Relaxed point defects in Cd4Ag5In10Li4CuS24 (P1)

Each is one defect in a periodic cell, named by the atoms that it adds and removes. Nearby atoms may have rearranged, and its site needn't be the most stable one. Unless it was free, the lattice is the bulk crystal's, which may come from another functional.

One Ag vacancy (Ag9Cd8Cu2In20Li8S48), relaxed in r2SCAN+rVV10:
95
Lattice="0.0062 8.1397 6.6149 0.0178 8.1344 19.8513 20.9518 0.0011 0.0187" pbc="T T T"
S 17.33 2.006 2.304
S 10.475 2.075 2.333
S 3.532 2.08 2.571
In 1.164 1.985 3.301
In 8.189 2.07 3.294
In 15.095 2.06 3.259
Li 11.587 4.046 3.328
Cd 18.552 3.964 3.263
S 4.779 4.101 5.731
S 11.549 3.997 5.807
S 18.564 4.069 5.807
S 1.302 6.083 5.839
S 15.016 6.11 5.887
S 8.193 6.169 5.877
In 13.919 4.027 6.638
In 7.086 4.086 6.62
Cd 20.949 4.051 6.634
In 3.641 6.131 6.603
In 10.546 6.137 6.622
In 17.403 6.097 6.62
Cd 20.862 8.088 6.606
S 7.022 8.222 9.037
S 13.918 8.179 9.031
S 0.038 4.018 9.149
S 13.858 4.02 9.112
S 7.013 4.069 9.098
S 17.426 6.037 9.093
S 3.715 6.088 9.078
S 10.614 6.112 9.104
S 0.019 8.103 9.136
Li 4.736 4.064 9.919
Ag 1.32 6.073 9.919
In 4.71 8.178 9.927
In 11.63 8.218 9.913
Cd 18.526 8.172 9.881
Ag 15.044 6.1 9.989
Ag 8.207 6.157 9.958
S 18.541 8.044 12.423
S 4.82 8.126 12.399
S 11.534 8.277 12.416
S 1.184 10.125 12.388
S 14.957 10.12 12.356
S 8.294 10.206 12.407
S 1.31 6.048 12.456
S 15.013 6.116 12.522
S 8.2 6.162 12.499
In 17.401 5.996 13.233
In 3.648 6.112 13.222
In 10.555 6.12 13.236
Cd 20.931 8.072 13.243
Li 7.099 8.207 13.221
Li 13.868 8.153 13.232
Ag 17.343 10.136 13.217
Cu 10.475 10.211 13.234
Ag 3.574 10.182 13.262
S 10.49 10.213 15.567
S 7.031 8.222 15.653
S 13.936 8.196 15.67
S 17.369 10.139 15.73
S 0.014 8.11 15.761
S 3.541 10.216 15.797
In 4.719 8.178 16.541
In 11.636 8.213 16.532
In 8.204 10.208 16.527
In 1.183 10.122 16.555
In 15.074 10.194 16.625
Li 11.608 12.186 16.553
Cd 18.574 8.114 16.666
Cd 18.6 12.153 16.664
S 4.831 8.132 19.014
S 11.552 8.279 19.034
S 1.191 10.124 19.018
S 8.305 10.201 19.026
S 11.569 12.128 19.027
S 4.795 12.228 18.962
S 15.119 10.142 19.065
S 18.464 8.189 19.165
S 18.492 12.057 19.162
Li 7.106 8.206 19.841
Li 13.913 8.2 19.816
Cu 10.489 10.21 19.849
In 13.95 12.125 19.847
Cd 20.894 12.179 19.845
Ag 3.576 10.177 19.888
In 7.1 12.218 19.853
S 7.025 12.206 22.332
S 13.844 12.164 22.33
S 3.727 14.227 22.312
S 10.63 14.248 22.335
S 17.44 14.217 22.323
S 0.064 12.165 22.374
Li 4.748 12.204 23.155
Ag 1.333 14.217 23.152
Ag 15.053 14.222 23.198
Ag 8.221 14.295 23.187
